Na2ZnSiS4 (I-4)

Na2ZnSiS4 was modelled from Li2ZnSiS4 (I-4; itself a constructed crystal) by replacing Li by Na.

Structure relaxed by r2SCAN in our DFT code. Also run on that structure: the hybrid HSE06 (VASP). Relaxed separately: PBEsol (our DFT code) and the machine-learned potential PET-OMAD-S.

Computing times, on virtual CPUs of a shared Intel Xeon server
Method | k-points | One run
r2SCAN (our DFT code) | 7×7×7 | 2.1 min on 1 CPU
PBEsol (our DFT code) | 7×7×7 | 77 s on 1 CPU
mBEEF (VASP) | 7×7×7 | not given
r2SCAN+D3(BJ)-ATM (our DFT code) | 7×7×7 | 68 s on 1 CPU
HSE06 (VASP) | 4×4×4 | not given
DD-r2SCANH (VASP) | 4×4×4 | not given
PET-OMAD-S | n/a | under 1 s on 1 CPU
One run is the wall time to compute the 8-atom cell from scratch, at fixed geometry with those k-points, plus any analysis of its bands, orbitals and charges, which differs between methods. One run of DD-r2SCANH (VASP) leaves out the run for its permittivity.

The cell's proportions changed by 29% as it relaxed. The formation energy's elemental references include the S8 molecule.

data_Na2ZnSiS4
_symmetry_space_group_name_H-M 'I-4'
_symmetry_Int_Tables_number 82
_cell_length_a 6.283
_cell_length_b 6.283
_cell_length_c 8.926
_cell_angle_alpha 90
_cell_angle_beta 90
_cell_angle_gamma 90
loop_
_atom_site_label
_atom_site_fract_x
_atom_site_fract_y
_atom_site_fract_z
Na1 0 0 0
Na2 0.5 0 0.25
Si1 0 0.5 0.25
S1 0.1786 0.2718 0.3744
Zn1 0 0 0.5

Na has 4 S at 2.72 to 2.87 Å; Zn has 4 S at 2.33 Å; Si has 4 S at 2.13 Å.

Property | r2SCAN | HSE06 | PBEsol | PET-OMAD-S
Band gap (eV) | 3.89 | 4.44 | 3.17 | n/a
Formation energy (eV/atom) | −1.141 | n/a | −0.975 | −0.970
Volume per atom (Å³) | 22.02 | n/a | 21.70 | 21.74
Mean static permittivity | 8.4 | n/a | 9.1 | n/a
Bulk modulus (GPa) | n/a | n/a | 36 | 36
Harmonic-mean electron mass (m_e) | 0.309 | n/a | 0.284 | n/a

In r2SCAN the valence edge is mainly S p; the conduction edge is mainly Na s and S s.

At 0 K, r2SCAN finds no imaginary vibration at the zone centre, though PET-OMAD-S finds a vibration that is very soft or unstable.